Relaxed structures from a DFT study of interstitial H in amorphous In-Ga-Zn oxide (In:Ga:Zn = 1:2:1)

They can include metastable forms and reference structures, such as a clean host or a free molecule. Learned potentials proposed many of the starting structures, and made any amorphous part.

A periodic cell (Ga36HIn18O99Zn18, charge -1), relaxed in HSE06:
172
Lattice="12.8322 0 0 0 12.8322 0 0 0 12.8322" pbc="T T T"
Ga 2.249 12.141 0.02
Zn 2.204 2.281 0.092
O 6.872 7.96 0.172
O 11.854 9.102 0.323
O 9.533 7.064 0.456
O 8.77 10.178 0.461
O 5.879 10.3 0.567
O 10.639 12.516 0.591
O 7.764 12.582 0.554
O 4.54 0.139 0.742
O 12.456 6.344 0.789
O 4.401 7.977 0.789
O 6.418 2.692 1.023
Ga 10.171 2.809 0.969
O 4.35 5.227 1.025
O 1.595 3.705 1.143
O 1.641 7.778 1.209
O 2.943 10.739 1.155
In 12.489 0.161 1.381
O 1.694 0.659 1.402
O 11.838 2.223 1.439
Ga 7.386 9.361 1.381
Ga 4.659 11.312 1.538
Ga 9.218 11.785 1.549
O 7.369 5.48 1.576
In 5.64 6.731 1.947
Zn 5.095 1.578 1.972
Ga 2.229 9.309 2.057
Ga 11.822 9.496 2.105
Ga 0.134 3.466 2.195
Ga 7.37 3.747 2.199
Zn 3.209 4.244 2.275
Zn 8.883 6.59 2.272
O 9.033 2.939 2.416
O 7.388 8.023 2.734
O 10.589 10.774 2.668
In 0.315 6.609 2.758
O 8.718 0.185 2.944
O 3.744 2.521 2.912
O 0.651 9.877 2.889
O 7.566 10.58 2.902
Zn 2.211 1.374 3.144
O 12.161 4.799 3.124
O 11.486 7.967 3.087
O 2.074 5.403 3.442
O 4.835 11.104 3.371
O 12.315 0.04 3.451
O 3.273 8.693 3.451
O 5.939 0.76 3.695
O 0.695 2.564 3.831
O 6.559 3.729 3.826
O 4.897 6.134 3.795
Ga 7.251 12.228 3.756
Ga 9.298 1.6 3.981
O 9.596 6.082 3.957
Ga 7.59 9.205 4.207
Ga 11.241 11.559 4.239
Zn 3.074 6.884 4.317
Zn 10.729 4.593 4.529
Ga 10.401 7.638 4.53
O 10.727 2.611 4.582
Ga 4.402 9.557 4.577
Ga 12.159 1.451 4.653
O 2.368 0.333 4.753
In 4.309 12.581 4.844
Ga 5.925 5.132 4.908
O 0.889 7.366 4.908
Zn 0.589 9.326 4.853
Ga 6.208 2.195 5.045
In 1.285 4.25 5.029
O 10.251 0.06 5.06
O 9.131 8.879 5.061
O 6.084 9.074 5.234
O 8.021 1.85 5.316
O 11.866 10.388 5.461
O 7.48 11.624 5.46
O 4.022 10.784 5.879
O 12.419 4.997 5.965
O 3.849 7.928 5.971
O 5.649 3.715 6.095
O 6.646 6.374 6.067
O 5.036 1.132 6.179
O 11.139 7.563 6.188
O 12.696 0.935 6.319
O 2.732 5.316 6.333
Ga 1.707 0.918 6.4
O 2.06 2.753 6.429
Ga 12.761 6.785 6.529
O 9.451 4.483 6.562
In 9.141 12.234 6.646
O 1.355 9.776 6.683
Zn 8.972 2.682 6.832
Ga 5.574 7.713 6.774
Zn 6.675 10.52 6.927
Zn 9.678 8.819 7.003
Zn 8.207 5.873 7.161
Ga 2.834 6.985 7.221
Ga 2.829 10.667 7.256
Zn 11.146 4.556 7.473
O 2.4 12.453 7.503
Ga 2.843 3.941 7.55
In 12.491 10.438 7.617
O 8.633 10.493 7.701
O 9.276 1.094 7.877
Ga 5.944 3.603 7.898
O 1.177 7.067 7.93
Ga 5.144 0.664 7.992
O 6.297 8.879 8.002
O 5.781 11.811 8.015
O 10.987 11.857 7.963
O 4.386 6.837 8.224
O 8.694 7.489 8.167
In 11.614 0.934 8.322
O 6.524 1.904 8.351
O 11.639 3.014 8.46
O 7.12 4.822 8.486
O 11.701 6.058 8.542
O 11.101 9.146 8.523
O 4.29 3.722 8.59
O 0.829 1.357 8.945
O 3.424 10.072 8.897
O 1.81 4.269 9.124
O 3.932 0.936 9.346
Ga 0.433 3.039 9.395
Ga 7.431 8.423 9.446
In 9.857 10.659 9.417
In 10.346 7.316 9.526
O 0.586 11.229 9.508
Zn 5.192 10.876 9.584
In 7.995 1.224 9.659
In 2.108 12.725 9.654
O 8.965 3.078 9.779
In 0.419 5.935 9.915
Ga 4.795 6.882 9.988
Ga 7.953 4.565 10.075
Zn 3.52 3.911 10.355
O 6.574 7.068 10.367
O 11.247 1.084 10.478
O 9.052 8.898 10.465
Ga 2.659 9.637 10.546
O 9.201 5.833 10.594
O 8.808 12.301 10.556
O 6.396 9.731 10.738
O 5.903 12.406 10.745
O 12.592 3.99 10.809
In 10.694 3.115 10.882
O 3.978 8.339 11.013
O 4.151 5.581 11.08
H 6.936 1.777 11.2
O 11.664 7.046 11.212
Ga 12.789 10.728 11.213
O 10.963 10.947 11.17
O 3.029 11.311 11.244
O 1.014 9.193 11.287
In 4.499 0.854 11.415
O 1.495 6.609 11.504
Ga 10.332 0.008 11.639
O 2.332 0.837 11.662
O 7.014 4.549 11.656
In 7.264 11.339 11.847
O 4.024 2.846 11.907
In 7.856 6.383 12.161
Ga 5.404 8.825 12.199
Zn 10.091 9.142 12.279
O 9.52 1.839 12.367
Ga 0.309 7.765 12.497
Zn 5.391 4.082 12.579
O 10.399 4.286 12.709
Ga 10.959 6.025 12.671
In 3.142 6.586 12.701
O 0.446 11.741 12.67
Zn 7.599 1.559 12.754

A periodic cell (Ga36HIn18O99Zn18, charge +1), relaxed in r2SCAN:
172
Lattice="12.8322 0 0 0 12.8322 0 0 0 12.8322" pbc="T T T"
Ga 2.225 12.131 0.011
Zn 7.527 1.42 0.112
Zn 2.108 2.288 0.075
O 6.745 8.002 0.141
O 11.871 9.082 0.313
O 9.528 7.08 0.404
O 8.761 10.139 0.436
O 10.598 12.47 0.601
O 4.579 0.179 0.729
O 12.439 6.284 0.742
O 5.853 10.355 0.673
O 7.698 12.474 0.747
O 6.372 2.767 0.947
Ga 10.104 2.758 0.931
O 4.294 8.089 0.862
O 4.294 5.288 1.083
O 1.54 3.693 1.16
O 1.603 7.769 1.22
O 2.934 10.778 1.184
In 12.463 0.125 1.384
O 1.675 0.651 1.393
O 11.777 2.192 1.405
Ga 7.361 9.384 1.373
O 7.33 5.496 1.469
Ga 4.635 11.373 1.604
Ga 9.222 11.699 1.616
Zn 5.054 1.636 1.981
In 5.607 6.796 1.956
Ga 2.248 9.301 2.055
Ga 11.838 9.465 2.098
Ga 0.071 3.422 2.207
Ga 7.331 3.795 2.189
Zn 8.863 6.562 2.214
Zn 3.149 4.232 2.278
O 8.973 2.935 2.391
In 0.307 6.562 2.722
O 7.366 8.009 2.7
O 10.59 10.726 2.678
O 3.701 2.526 2.947
O 0.65 9.872 2.884
O 7.608 10.571 2.925
O 8.751 0.168 2.986
O 11.489 7.916 3.048
Zn 2.17 1.341 3.148
O 12.105 4.779 3.11
O 2.054 5.398 3.439
O 4.863 11.128 3.426
O 3.245 8.743 3.51
O 12.343 12.824 3.462
O 5.929 0.807 3.673
Ga 7.231 12.239 3.735
O 0.654 2.52 3.834
O 6.51 3.761 3.805
O 4.843 6.205 3.812
O 9.531 6.044 3.917
Ga 9.275 1.633 3.951
Ga 7.596 9.161 4.188
Ga 11.247 11.52 4.244
Zn 3.002 6.914 4.334
Zn 10.701 4.577 4.517
Ga 10.394 7.58 4.477
O 10.711 2.605 4.581
Ga 4.405 9.572 4.637
Ga 12.112 1.393 4.681
O 2.354 0.314 4.774
Zn 0.576 9.3 4.82
Ga 5.843 5.147 4.894
O 0.91 7.35 4.921
In 4.311 12.611 4.858
Ga 6.198 2.209 5.042
In 1.296 4.21 5.016
O 9.153 8.851 5.007
O 10.318 0.068 5.076
O 8.01 1.882 5.299
O 6.118 9.088 5.276
O 11.815 10.319 5.474
O 7.451 11.716 5.473
O 12.435 4.955 5.966
O 6.625 6.384 6.04
O 3.843 7.988 6
O 4.164 10.816 5.993
O 5.571 3.713 6.077
O 11.131 7.494 6.145
O 5.095 1.085 6.236
O 2.749 5.345 6.336
Ga 1.715 0.928 6.424
O 12.701 0.936 6.361
O 2.088 2.755 6.434
O 9.497 4.447 6.516
Ga 12.767 6.751 6.521
O 1.355 9.797 6.608
In 9.173 12.22 6.629
Zn 9.001 2.653 6.792
Ga 5.562 7.721 6.758
Zn 9.781 8.836 6.904
Zn 6.712 10.571 6.874
Zn 8.243 5.834 6.974
Ga 2.828 7.015 7.238
Ga 2.801 10.681 7.212
Zn 11.192 4.479 7.447
Ga 2.859 3.963 7.546
O 2.445 12.471 7.528
O 8.657 10.412 7.618
In 12.503 10.435 7.602
O 9.305 1.095 7.869
Ga 5.911 3.6 7.878
O 1.166 7.096 7.943
Ga 5.244 0.604 8.027
O 8.752 7.416 8.019
O 10.975 11.832 7.981
O 6.25 8.925 8.053
O 4.397 6.834 8.238
In 11.644 0.905 8.341
O 6.098 11.836 8.27
O 6.539 1.937 8.367
O 7.103 4.863 8.387
O 11.716 6.006 8.498
O 11.117 9.119 8.501
O 11.601 2.998 8.573
O 4.272 3.672 8.631
O 3.366 9.956 8.825
O 0.873 1.364 8.964
O 1.808 4.296 9.128
Ga 7.565 8.262 9.218
Zn 5.21 10.425 9.239
O 4.084 0.707 9.449
In 9.821 10.615 9.393
Ga 0.457 3.033 9.454
In 10.408 7.313 9.457
O 0.592 11.211 9.496
In 8 1.139 9.615
In 2.139 12.698 9.684
O 8.868 3.022 9.889
Ga 8.024 4.615 9.894
In 0.432 5.94 9.891
Ga 4.796 6.92 10.005
O 6.608 7.101 10.291
Zn 3.454 4.008 10.367
O 8.966 8.837 10.386
O 11.227 1.02 10.508
O 9.184 5.862 10.526
Ga 2.624 9.626 10.524
O 8.797 12.209 10.551
In 10.706 3.06 10.856
O 12.609 3.975 10.872
O 6.12 10.039 10.887
O 3.954 8.336 11.019
O 4.27 5.595 11.149
O 11.654 7.019 11.182
Ga 12.772 10.694 11.199
O 10.936 10.855 11.168
O 3.023 11.282 11.247
O 6.588 0.742 11.252
O 0.992 9.157 11.265
In 4.517 0.964 11.474
O 1.511 6.589 11.49
O 7.024 4.525 11.594
O 2.343 0.841 11.668
Ga 10.307 12.764 11.651
O 3.92 2.939 11.917
In 7.192 11.481 11.873
In 7.866 6.594 12.032
H 7.609 3.942 12.105
Ga 5.264 8.981 12.28
Zn 10.116 9.167 12.289
O 9.377 1.775 12.359
Ga 0.289 7.733 12.481
Zn 5.239 4.169 12.623
Ga 10.938 5.975 12.636
O 0.421 11.739 12.635
O 10.265 4.256 12.652
In 3.117 6.639 12.73

A periodic cell (Ga36HIn18O99Zn18, charge +1), relaxed in HSE06:
172
Lattice="12.8322 0 0 0 12.8322 0 0 0 12.8322" pbc="T T T"
Ga 2.21 12.131 0.001
Zn 7.548 1.443 0.109
Zn 2.139 2.278 0.098
O 6.758 8.032 0.097
O 9.533 7.105 0.356
O 11.955 9.098 0.376
O 8.759 10.131 0.46
O 10.617 12.404 0.602
O 4.578 0.171 0.727
O 12.421 6.295 0.709
O 5.837 10.36 0.694
O 7.726 12.481 0.737
O 4.331 8.045 0.845
O 6.389 2.747 0.978
Ga 10.115 2.776 0.957
O 4.281 5.277 1.051
O 1.536 3.679 1.157
O 1.612 7.758 1.212
O 2.919 10.757 1.154
In 12.455 0.117 1.389
O 1.658 0.627 1.401
O 11.781 2.176 1.409
Ga 7.336 9.388 1.369
O 7.291 5.434 1.624
Ga 4.604 11.371 1.602
Ga 9.223 11.687 1.628
In 5.614 6.739 1.948
Zn 5.073 1.617 1.995
Zn 8.822 6.538 2.149
Ga 2.236 9.293 2.055
Ga 0.084 3.393 2.207
Ga 11.877 9.462 2.159
Ga 7.329 3.736 2.262
Zn 3.151 4.232 2.265
O 8.985 2.9 2.417
In 0.305 6.526 2.677
O 7.344 8.004 2.663
O 10.6 10.708 2.701
O 3.689 2.51 2.911
O 0.679 9.884 2.928
O 7.587 10.564 2.934
O 8.764 0.14 2.999
Zn 2.172 1.334 3.148
O 12.096 4.759 3.059
O 11.551 7.905 3.081
O 2.028 5.379 3.433
O 4.799 11.127 3.42
O 3.263 8.717 3.469
O 12.308 12.827 3.467
O 5.933 0.765 3.7
O 0.658 2.519 3.847
O 4.832 6.136 3.8
Ga 7.248 12.225 3.755
O 6.478 3.68 3.857
O 9.559 6.03 3.854
Ga 9.295 1.588 3.982
Ga 7.587 9.125 4.161
Zn 3 6.903 4.305
Ga 11.232 11.518 4.267
Zn 10.704 4.552 4.465
Ga 10.397 7.544 4.459
O 10.721 2.58 4.591
Ga 4.387 9.571 4.602
Ga 12.132 1.391 4.693
O 2.365 0.317 4.779
Ga 5.818 5.097 4.908
O 0.94 7.338 4.949
Zn 0.565 9.276 4.854
In 4.306 12.595 4.866
In 1.306 4.206 5.026
O 9.147 8.816 4.968
O 10.294 0.044 5.111
Ga 6.207 2.17 5.086
O 6.09 9.051 5.21
O 8.019 1.836 5.315
O 11.793 10.316 5.498
O 7.474 11.696 5.487
O 12.433 4.942 5.938
O 3.811 7.969 5.962
O 4.155 10.797 5.982
O 5.597 3.685 6.126
O 6.59 6.343 6.054
O 11.152 7.494 6.12
O 5.093 1.055 6.247
O 2.743 5.312 6.345
Ga 1.718 0.917 6.423
O 12.705 0.908 6.368
O 2.07 2.745 6.448
O 9.474 4.417 6.539
Ga 12.773 6.731 6.512
O 1.337 9.838 6.626
Ga 5.526 7.712 6.695
In 9.162 12.204 6.671
Zn 8.992 2.624 6.804
Zn 9.815 8.855 6.85
Zn 6.664 10.594 6.847
Zn 8.2 5.778 7.011
Ga 2.812 6.999 7.208
Ga 2.799 10.692 7.216
Zn 11.191 4.463 7.423
O 2.465 12.485 7.537
Ga 2.844 3.945 7.563
In 12.489 10.447 7.614
O 8.649 10.384 7.659
O 9.28 1.073 7.901
Ga 5.912 3.599 7.925
O 1.168 7.083 7.935
O 8.789 7.409 7.93
O 6.209 8.958 7.946
Ga 5.236 0.604 8.045
O 10.956 11.828 8.005
O 4.377 6.858 8.206
O 6.087 11.839 8.267
In 11.649 0.885 8.367
O 6.529 1.927 8.393
O 7.105 4.834 8.481
O 11.747 5.988 8.47
O 11.104 9.127 8.5
O 11.589 2.971 8.55
O 4.258 3.652 8.639
O 3.358 9.969 8.826
O 0.854 1.356 9.003
Ga 7.575 8.306 9.006
O 1.794 4.283 9.138
Zn 5.197 10.449 9.251
Ga 0.431 3.036 9.442
In 10.44 7.301 9.385
In 9.814 10.6 9.418
O 4.091 0.684 9.474
O 0.572 11.241 9.48
In 7.994 1.138 9.631
In 2.141 12.708 9.691
In 0.434 5.938 9.891
O 8.832 3.012 9.981
Ga 8 4.612 10.018
Ga 4.789 6.961 9.967
O 6.596 7.213 10.133
O 8.89 8.768 10.334
Zn 3.473 4.032 10.376
O 11.207 1.015 10.516
O 9.233 5.876 10.46
Ga 2.616 9.626 10.518
O 8.797 12.202 10.573
O 12.569 3.984 10.843
In 10.695 3.047 10.872
O 6.066 10.11 10.921
O 3.954 8.359 11.013
O 4.278 5.636 11.106
O 11.659 7.032 11.148
O 0.979 9.16 11.237
Ga 12.782 10.711 11.177
O 10.936 10.802 11.171
O 2.97 11.288 11.229
O 6.591 0.751 11.261
In 4.527 0.99 11.484
O 1.519 6.59 11.482
O 2.374 0.851 11.683
O 7.073 4.76 11.704
In 8.028 7.06 11.712
Ga 10.272 12.804 11.686
O 3.977 2.962 11.914
In 7.166 11.515 11.887
Ga 5.253 8.997 12.289
O 9.424 1.745 12.4
H 7.717 4.457 12.358
Zn 10.232 9.289 12.409
Ga 0.305 7.73 12.473
Zn 5.316 4.19 12.622
Ga 10.923 5.983 12.594
O 0.407 11.771 12.605
O 10.266 4.254 12.655
In 3.141 6.637 12.701

A periodic cell (Ga36HIn18O99Zn18, charge +1), relaxed in r2SCAN:
172
Lattice="12.8322 0 0 0 12.8322 0 0 0 12.8322" pbc="T T T"
Ga 2.229 12.139 0.018
Zn 2.089 2.299 0.075
O 6.778 8.003 0.124
O 11.856 9.064 0.3
O 9.501 7.041 0.403
O 8.803 10.158 0.465
H 8.213 0.573 0.57
O 10.584 12.462 0.611
O 4.591 0.144 0.687
O 5.928 10.417 0.666
O 12.427 6.279 0.757
O 7.775 12.555 0.785
O 6.304 2.819 0.938
O 4.314 8.169 0.868
Ga 10.064 2.756 0.959
O 4.27 5.345 1.093
O 1.498 3.674 1.185
O 1.613 7.76 1.225
O 2.938 10.776 1.191
Ga 7.394 9.377 1.349
In 12.456 0.118 1.391
O 1.668 0.654 1.384
O 11.72 2.166 1.473
O 7.3 5.548 1.488
Ga 4.639 11.354 1.603
Ga 9.291 11.615 1.694
Zn 5.087 1.614 1.921
In 5.58 6.852 1.987
Ga 2.284 9.284 2.063
Ga 11.889 9.427 2.089
Ga 0.042 3.389 2.245
Ga 7.261 3.821 2.16
Zn 3.147 4.21 2.249
Zn 8.859 6.583 2.24
O 8.947 3.042 2.419
In 0.322 6.525 2.724
O 7.364 8.062 2.718
O 10.663 10.691 2.704
O 3.711 2.493 2.896
O 0.684 9.843 2.898
O 7.687 10.636 2.901
O 8.842 0.194 3
Zn 2.161 1.339 3.145
O 12.097 4.763 3.146
O 11.525 7.896 3.059
O 2.063 5.367 3.444
O 4.869 11.085 3.417
O 3.263 8.716 3.528
O 12.412 12.794 3.47
O 5.951 0.792 3.65
O 6.486 3.776 3.803
O 4.853 6.231 3.84
Ga 7.308 12.295 3.758
Ga 9.229 1.758 3.865
O 0.631 2.49 3.863
O 9.529 6.064 3.931
Ga 7.632 9.235 4.196
Ga 11.35 11.474 4.262
Zn 3 6.887 4.356
Ga 10.411 7.592 4.481
O 10.682 2.592 4.626
Zn 10.697 4.592 4.556
Ga 12.062 1.337 4.709
Ga 4.423 9.543 4.664
O 2.366 0.298 4.761
Zn 0.627 9.262 4.84
In 4.322 12.587 4.816
Ga 5.844 5.156 4.912
Ga 6.173 2.216 5.023
In 1.297 4.184 5.022
O 0.939 7.318 4.951
O 9.186 8.88 5.01
O 10.431 0.013 5.098
O 7.991 1.88 5.249
O 6.158 9.106 5.297
O 11.871 10.267 5.503
O 7.524 11.682 5.463
O 12.456 4.93 5.999
O 3.876 7.999 6.02
O 4.184 10.82 5.997
O 5.554 3.711 6.078
O 6.634 6.371 6.076
O 11.138 7.463 6.15
O 5.085 1.066 6.202
O 2.765 5.35 6.338
Ga 1.731 0.921 6.401
O 12.718 0.958 6.389
O 2.123 2.745 6.432
O 9.53 4.442 6.487
Ga 12.776 6.728 6.544
O 1.394 9.764 6.639
In 9.267 12.155 6.606
Zn 9.066 2.624 6.689
Ga 5.589 7.722 6.79
Zn 9.792 8.788 6.926
Zn 6.754 10.568 6.888
Zn 8.257 5.798 7.006
Ga 2.839 7.021 7.242
Ga 2.823 10.687 7.219
Ga 2.882 3.963 7.543
Zn 11.202 4.457 7.466
O 2.445 12.474 7.529
O 8.686 10.391 7.619
In 12.529 10.377 7.64
O 9.352 1.08 7.804
Ga 5.925 3.597 7.875
Ga 5.232 0.599 7.998
O 1.179 7.086 7.961
O 8.752 7.39 8.043
O 11.007 11.797 8.022
O 6.28 8.921 8.093
O 4.406 6.84 8.248
O 6.54 1.917 8.31
O 6.156 11.864 8.275
In 11.657 0.882 8.361
O 7.167 4.798 8.393
O 11.722 5.99 8.508
O 11.127 9.069 8.522
O 11.571 2.98 8.617
O 4.289 3.68 8.642
O 3.398 9.986 8.84
O 0.852 1.347 9.011
O 1.806 4.283 9.115
Zn 5.247 10.442 9.235
Ga 7.575 8.213 9.271
O 4.094 0.687 9.441
In 9.824 10.562 9.408
In 8.008 1.038 9.477
Ga 0.457 3.027 9.469
In 10.382 7.25 9.491
O 0.619 11.176 9.515
In 2.145 12.686 9.688
In 0.443 5.937 9.894
O 8.787 2.911 10.025
Ga 7.946 4.538 9.991
Ga 4.799 6.928 10.016
O 6.599 7.085 10.342
Zn 3.436 4.024 10.366
O 8.99 8.81 10.405
O 11.17 1.017 10.547
Ga 2.64 9.64 10.534
O 9.156 5.794 10.561
O 8.77 12.182 10.558
In 10.697 3.064 10.848
O 12.612 3.975 10.879
O 6.128 10.134 10.91
O 3.982 8.361 11.03
O 6.593 0.881 11.211
O 4.218 5.623 11.15
O 11.646 6.995 11.195
Ga 12.783 10.668 11.221
O 10.948 10.85 11.164
O 1.016 9.145 11.286
O 3.023 11.293 11.261
In 4.498 1.009 11.467
O 1.504 6.581 11.502
O 6.971 4.39 11.601
Ga 10.317 12.674 11.645
O 2.336 0.851 11.664
O 3.886 2.97 11.928
In 7.114 11.655 11.889
In 7.782 6.376 12.141
Zn 7.456 2.465 12.168
Ga 5.322 9.012 12.268
Zn 10.061 9.061 12.305
O 9.229 1.749 12.502
Ga 0.28 7.714 12.484
Zn 5.215 4.259 12.581
Ga 10.929 5.951 12.645
O 0.422 11.73 12.647
O 10.306 4.216 12.656
In 3.123 6.704 12.73

A periodic cell (Ga36HIn18O99Zn18, charge +1), relaxed in HSE06:
172
Lattice="12.8322 0 0 0 12.8322 0 0 0 12.8322" pbc="T T T"
Ga 2.212 12.129 0.01
Zn 2.093 2.286 0.088
O 6.808 8.027 0.105
O 11.859 9.062 0.311
O 9.497 7.014 0.414
H 8.266 0.556 0.515
O 8.834 10.133 0.517
O 10.591 12.473 0.599
O 4.613 0.139 0.678
O 5.929 10.418 0.674
O 7.818 12.546 0.743
O 12.432 6.292 0.763
O 4.345 8.141 0.845
O 6.293 2.833 0.951
Ga 10.061 2.76 0.951
O 4.245 5.353 1.087
O 1.477 3.659 1.19
O 1.621 7.77 1.219
O 2.937 10.771 1.18
In 12.45 0.125 1.391
O 1.655 0.641 1.381
Ga 7.39 9.388 1.355
O 11.705 2.165 1.486
O 7.271 5.552 1.501
Ga 4.634 11.354 1.599
Ga 9.308 11.615 1.684
Zn 5.093 1.605 1.926
In 5.562 6.841 1.995
Ga 2.275 9.292 2.07
Ga 11.894 9.427 2.096
Ga 7.248 3.827 2.17
Zn 3.125 4.211 2.242
Zn 8.826 6.589 2.248
Ga 0.03 3.384 2.255
O 8.938 3.05 2.408
In 0.318 6.518 2.723
O 7.336 8.065 2.713
O 10.679 10.702 2.704
O 3.696 2.487 2.864
O 0.686 9.853 2.902
O 7.672 10.633 2.923
O 8.843 0.19 2.99
Zn 2.15 1.342 3.142
O 12.088 4.767 3.138
O 11.546 7.904 3.075
O 4.838 11.096 3.416
O 2.043 5.36 3.454
O 3.287 8.708 3.504
O 12.406 12.804 3.466
O 5.957 0.779 3.665
Ga 9.222 1.762 3.84
O 6.484 3.767 3.813
O 4.854 6.206 3.838
Ga 7.325 12.293 3.774
O 0.621 2.498 3.873
O 9.54 6.074 3.923
Ga 7.622 9.221 4.194
Zn 3.004 6.886 4.347
Ga 11.354 11.481 4.262
Ga 10.418 7.593 4.482
O 10.671 2.584 4.617
Zn 10.694 4.591 4.55
Ga 12.054 1.335 4.714
Ga 4.418 9.55 4.654
O 2.385 0.316 4.763
Zn 0.617 9.278 4.846
In 4.325 12.583 4.829
Ga 5.84 5.141 4.922
O 0.954 7.334 4.93
Ga 6.183 2.2 5.033
In 1.302 4.175 5.03
O 9.172 8.855 5.01
O 10.434 0.009 5.101
O 8.001 1.881 5.232
O 6.15 9.114 5.296
O 11.862 10.281 5.508
O 7.545 11.701 5.479
O 12.479 4.944 5.997
O 3.875 7.987 6.016
O 4.139 10.814 5.978
O 5.579 3.693 6.088
O 6.621 6.36 6.083
O 11.162 7.467 6.142
O 5.098 1.051 6.212
O 2.775 5.336 6.34
Ga 1.729 0.918 6.395
O 12.718 0.962 6.389
O 2.114 2.744 6.441
O 9.548 4.444 6.49
Ga 12.807 6.742 6.504
In 9.282 12.163 6.614
Zn 9.101 2.616 6.654
O 1.369 9.783 6.652
Ga 5.584 7.722 6.786
Zn 9.798 8.779 6.926
Zn 6.78 10.563 6.891
Zn 8.249 5.781 7.014
Ga 2.846 7.006 7.239
Ga 2.806 10.691 7.225
Ga 2.882 3.957 7.544
Zn 11.22 4.483 7.468
O 2.434 12.478 7.532
O 8.708 10.401 7.615
In 12.514 10.382 7.649
O 9.356 1.084 7.803
Ga 5.933 3.572 7.886
O 1.18 7.067 7.937
Ga 5.24 0.579 8.01
O 8.769 7.375 8.046
O 11.01 11.808 8.035
O 6.297 8.903 8.089
O 6.542 1.895 8.336
O 4.402 6.852 8.253
O 6.117 11.828 8.252
In 11.664 0.884 8.366
O 7.173 4.771 8.406
O 11.122 9.076 8.526
O 11.586 2.976 8.598
O 4.292 3.674 8.634
O 11.715 5.982 8.559
O 3.381 9.977 8.837
O 0.838 1.334 9.04
O 1.808 4.278 9.112
Zn 5.239 10.411 9.229
Ga 7.589 8.187 9.262
O 4.095 0.668 9.449
Ga 0.46 3.027 9.449
In 9.82 10.562 9.406
In 8.046 1.076 9.492
In 10.389 7.258 9.504
O 0.614 11.182 9.51
In 2.144 12.684 9.689
In 0.438 5.925 9.911
O 8.812 2.937 10.033
Ga 7.948 4.551 10.009
Ga 4.795 6.942 10.018
O 6.592 7.094 10.341
Zn 3.449 4.035 10.358
O 8.99 8.816 10.39
O 11.144 1.028 10.543
Ga 2.632 9.637 10.531
O 9.133 5.826 10.569
O 8.762 12.194 10.552
In 10.718 3.068 10.843
O 12.621 3.966 10.862
O 6.105 10.172 10.926
O 3.99 8.377 11.027
O 4.209 5.639 11.146
O 6.583 0.897 11.205
O 11.638 6.998 11.211
Ga 12.784 10.677 11.211
O 10.948 10.857 11.15
O 1.005 9.148 11.277
O 2.99 11.29 11.251
In 4.489 1.015 11.463
O 1.502 6.592 11.499
O 6.973 4.406 11.613
Ga 10.319 12.661 11.634
O 2.346 0.841 11.669
O 3.887 2.969 11.916
In 7.085 11.694 11.87
In 7.778 6.389 12.145
Zn 7.437 2.47 12.189
Ga 5.34 9.015 12.266
Zn 10.062 9.05 12.321
O 9.206 1.757 12.518
Ga 0.28 7.722 12.487
O 10.342 4.207 12.645
Zn 5.202 4.263 12.587
O 0.407 11.735 12.643
Ga 10.934 5.952 12.657
In 3.121 6.715 12.723
